Relaxed structures: P42/mnm MoO2(101) on Fddd TiGe2(001)

3 cells of MoO2(101) on 4 of TiGe2(001), with [010] along [100]; the film is strained by +2.1% and +2.1% in the plane and −1.4% along its normal. The learned potential PET-MAD placed the film on the substrate, for up to three pairs of terminations. DFT then relaxed up to 6 Å on each side of the interface, with the rest of the substrate held and the rest of the film rigid, and the same atoms of each slab alone.

The interface (48 Ge, 30 Mo, 60 O and 24 Ti atoms), relaxed in r2SCAN+rVV10:
162
Lattice="-2.5294 4.3312 0 -14.833 -8.6623 0 0 0 38.4" pbc="T T F"
Ge -12.352 -7.068 7.561
Ge -14.866 -5.924 7.567
Ge -9.908 -2.736 7.561
Ge -4.935 -2.736 7.561
Ge -12.423 -1.593 7.567
Ge -7.45 -1.593 7.567
Ge -2.492 1.595 7.561
Ge -5.006 2.739 7.567
Ti -12.39 -4.335 7.726
Ti -9.946 -0.003 7.726
Ti -4.973 -0.003 7.726
Ti -2.529 4.328 7.726
Ti -14.876 -4.332 9.749
Ti -9.903 -4.332 9.749
Ti -7.459 -0.001 9.749
Ti -2.486 -0.001 9.749
Ge -14.894 -7.228 9.806
Ge -12.327 -5.773 9.806
Ge -12.451 -2.897 9.806
Ge -7.478 -2.897 9.806
Ge -9.884 -1.442 9.806
Ge -4.911 -1.442 9.806
Ge -5.034 1.434 9.806
Ge -2.467 2.889 9.806
Ge -13.654 -5.067 11.942
Ge -8.681 -5.067 11.942
Ge -16.1 -3.597 11.943
Ge -11.127 -3.597 11.943
Ge -6.238 -0.736 11.942
Ge -1.265 -0.736 11.942
Ge -8.683 0.734 11.943
Ge -3.711 0.734 11.943
Ti -11.125 -6.496 11.962
Ti -8.681 -2.165 11.962
Ti -3.708 -2.165 11.962
Ti -1.265 2.166 11.962
Ti -13.592 -6.501 14.121
Ge -16.174 -5.043 14.093
Ge -11.134 -5.041 14.147
Ge -8.645 -3.609 14.134
Ti -6.181 -2.163 14.098
Ge -8.719 -0.7 14.129
Ge -3.757 -0.712 14.083
Ge -6.279 0.748 14.148
Ti -3.766 2.171 14.14
Ge -13.63 -3.609 14.158
Ti -11.19 -2.161 14.167
Ge -1.205 0.738 14.208
Ge -14.788 -5.499 16.168
Ge -9.88 -2.882 16.311
Ge -2.552 -1.474 16.324
Ge -7.356 -1.287 16.269
Ti -4.928 0.027 16.271
Ge -2.651 1.417 16.315
Ti -17.292 -4.362 16.43
Ti -12.339 -4.342 16.359
Ti -7.366 -4.206 16.352
Ge -4.992 -2.859 16.445
Ge -12.511 -1.518 16.413
Ge -12.461 -7.094 16.538
Ge -15.904 -6.728 18.092
Ge -7.651 -2.497 18.497
Ge -9.882 -1.315 18.484
Ge -4.719 1.585 18.498
Ti -9.686 -4.343 18.569
Ge -14.008 -4.168 18.624
Ge -11.901 -2.918 18.618
Ge -5.59 -0.75 18.551
Ti -2.613 -0.145 18.625
Ti -13.463 -6.742 19.016
Ge -2.592 3.596 19.073
Ti -8.04 0.224 19.794
O -14.536 -7.82 20.342
O -12.34 -6.029 20.452
O -9.808 -4.748 20.452
O -4.665 -2.554 20.494
O -2.625 -0.181 20.51
O -7.33 -3.286 20.577
Mo -1.658 1.578 20.726
Mo -11.666 -4.277 20.824
Mo -6.426 -1.507 20.819
Mo -10.501 -0.748 20.943
Mo -5.316 2.225 20.882
Mo -15.115 -3.656 20.967
O -15.401 -5.525 21.543
O -8.234 -0.641 21.502
O -3.423 2.276 21.533
O -10.539 -2.523 21.619
O -5.436 0.178 21.553
O -13.211 -3.464 21.689
O -1.115 0.691 22.64
O -13.178 -7.067 22.711
O -11.007 -5.089 22.704
O -6.029 -2.228 22.747
O -3.309 -1.331 22.734
O -8.269 -4.151 22.767
Mo -14.926 -6.322 23.401
Mo -9.992 -3.416 23.421
Mo -13.744 -2.608 23.435
Mo -5.019 -0.54 23.401
Mo -8.792 0.254 23.417
Mo -3.856 3.149 23.39
O -14.089 -4.55 23.934
O -11.805 -2.768 23.95
O -9.139 -1.655 23.921
O -6.854 0.108 23.928
O -4.189 1.235 23.922
O -1.913 2.989 23.921
O -14.77 -7.427 25.039
O -9.83 -4.532 25.049
O -7.175 -3.393 25.035
O -2.222 -0.5 25.023
O -12.124 -6.268 25.057
O -4.874 -1.647 25.055
Mo -13.917 -5.674 25.572
Mo -8.973 -2.787 25.572
Mo -12.711 -2.066 25.572
Mo -4.028 0.101 25.572
Mo -7.767 0.822 25.572
Mo -2.823 3.709 25.572
O -15.69 -4.965 26.277
O -12.961 -3.959 26.272
O -10.745 -2.077 26.277
O -8.017 -1.071 26.272
O -5.801 0.81 26.277
O -3.072 1.816 26.272
O -13.399 -6.548 27.341
O -10.686 -5.518 27.341
O -8.455 -3.661 27.341
O -5.742 -2.63 27.341
O -3.511 -0.773 27.341
O -0.798 0.257 27.341
Mo -12.404 -4.874 28.053
Mo -16.21 -4.032 28.055
Mo -7.46 -1.986 28.053
Mo -11.266 -1.145 28.055
Mo -2.516 0.901 28.053
Mo -6.321 1.743 28.055
O -14.247 -4.233 28.582
O -11.614 -3.064 28.588
O -9.303 -1.346 28.582
O -6.67 -0.176 28.588
O -4.358 1.542 28.582
O -1.726 2.711 28.588
O -14.519 -7.647 29.767
O -12.194 -5.957 29.759
O -9.575 -4.76 29.767
O -7.25 -3.069 29.759
O -4.63 -1.872 29.767
O -2.305 -0.182 29.759
Mo -11.498 -4.068 30.194
Mo -15.061 -3.645 30.193
Mo -6.554 -1.181 30.194
Mo -10.116 -0.757 30.193
Mo -1.61 1.707 30.194
Mo -5.172 2.13 30.193
O -15.549 -5.302 30.89
O -13.185 -3.677 30.889
O -10.605 -2.415 30.89
O -8.241 -0.79 30.889
O -5.66 0.473 30.89
O -3.296 2.098 30.889

The strained slab of P42/mnm MoO2(101) alone (30 Mo and 60 O atoms), relaxed in r2SCAN+rVV10:
90
Lattice="-2.5294 4.3312 0 -14.833 -8.6623 0 0 0 24" pbc="T T F"
O -14.631 -7.526 6.812
O -12.186 -6.035 6.812
O -9.686 -4.639 6.812
O -7.242 -3.148 6.812
O -4.742 -1.752 6.812
O -2.297 -0.261 6.812
Mo -11.534 -4.392 7.345
Mo -15.409 -3.435 7.345
Mo -6.59 -1.505 7.345
Mo -10.465 -0.548 7.345
Mo -1.646 1.382 7.345
Mo -5.521 2.34 7.345
O -15.406 -5.233 7.914
O -13.099 -3.507 7.915
O -10.461 -2.346 7.913
O -8.155 -0.619 7.914
O -5.518 0.542 7.914
O -3.21 2.269 7.914
O -13.163 -6.898 9.048
O -10.919 -5.064 9.049
O -8.219 -4.011 9.047
O -5.974 -2.177 9.049
O -3.274 -1.124 9.048
O -1.03 0.71 9.049
Mo -14.926 -6.2 9.776
Mo -9.982 -3.313 9.775
Mo -13.706 -2.613 9.775
Mo -5.038 -0.425 9.776
Mo -8.762 0.275 9.775
Mo -3.817 3.162 9.775
O -14.074 -4.458 10.293
O -11.77 -2.727 10.294
O -9.13 -1.571 10.293
O -6.826 0.161 10.294
O -4.186 1.317 10.293
O -1.881 3.049 10.294
O -14.741 -7.364 11.374
O -12.098 -6.21 11.373
O -9.796 -4.476 11.374
O -7.154 -3.323 11.373
O -4.852 -1.589 11.374
O -2.21 -0.436 11.373
Mo -13.899 -5.615 11.926
Mo -8.955 -2.728 11.926
Mo -12.693 -2.006 11.927
Mo -4.01 0.16 11.926
Mo -7.749 0.881 11.927
Mo -2.805 3.768 11.927
O -15.672 -4.905 12.632
O -12.943 -3.899 12.626
O -10.727 -2.018 12.632
O -7.998 -1.012 12.626
O -5.783 0.869 12.632
O -3.054 1.875 12.626
O -13.381 -6.489 13.695
O -10.668 -5.458 13.695
O -8.437 -3.602 13.695
O -5.724 -2.571 13.695
O -3.493 -0.714 13.695
O -0.779 0.317 13.695
Mo -12.386 -4.815 14.408
Mo -16.192 -3.973 14.41
Mo -7.442 -1.927 14.408
Mo -11.248 -1.085 14.41
Mo -2.498 0.96 14.408
Mo -6.303 1.802 14.41
O -14.229 -4.174 14.937
O -11.596 -3.004 14.942
O -9.285 -1.286 14.937
O -6.652 -0.117 14.942
O -4.34 1.601 14.937
O -1.708 2.771 14.942
O -14.501 -7.588 16.122
O -12.176 -5.898 16.113
O -9.556 -4.701 16.122
O -7.232 -3.01 16.113
O -4.612 -1.813 16.122
O -2.287 -0.123 16.113
Mo -11.48 -4.009 16.549
Mo -15.042 -3.585 16.547
Mo -6.536 -1.122 16.549
Mo -10.098 -0.698 16.547
Mo -1.592 1.766 16.549
Mo -5.154 2.19 16.547
O -15.531 -5.243 17.244
O -13.167 -3.618 17.244
O -10.587 -2.355 17.244
O -8.223 -0.73 17.244
O -5.642 0.532 17.244
O -3.278 2.157 17.244
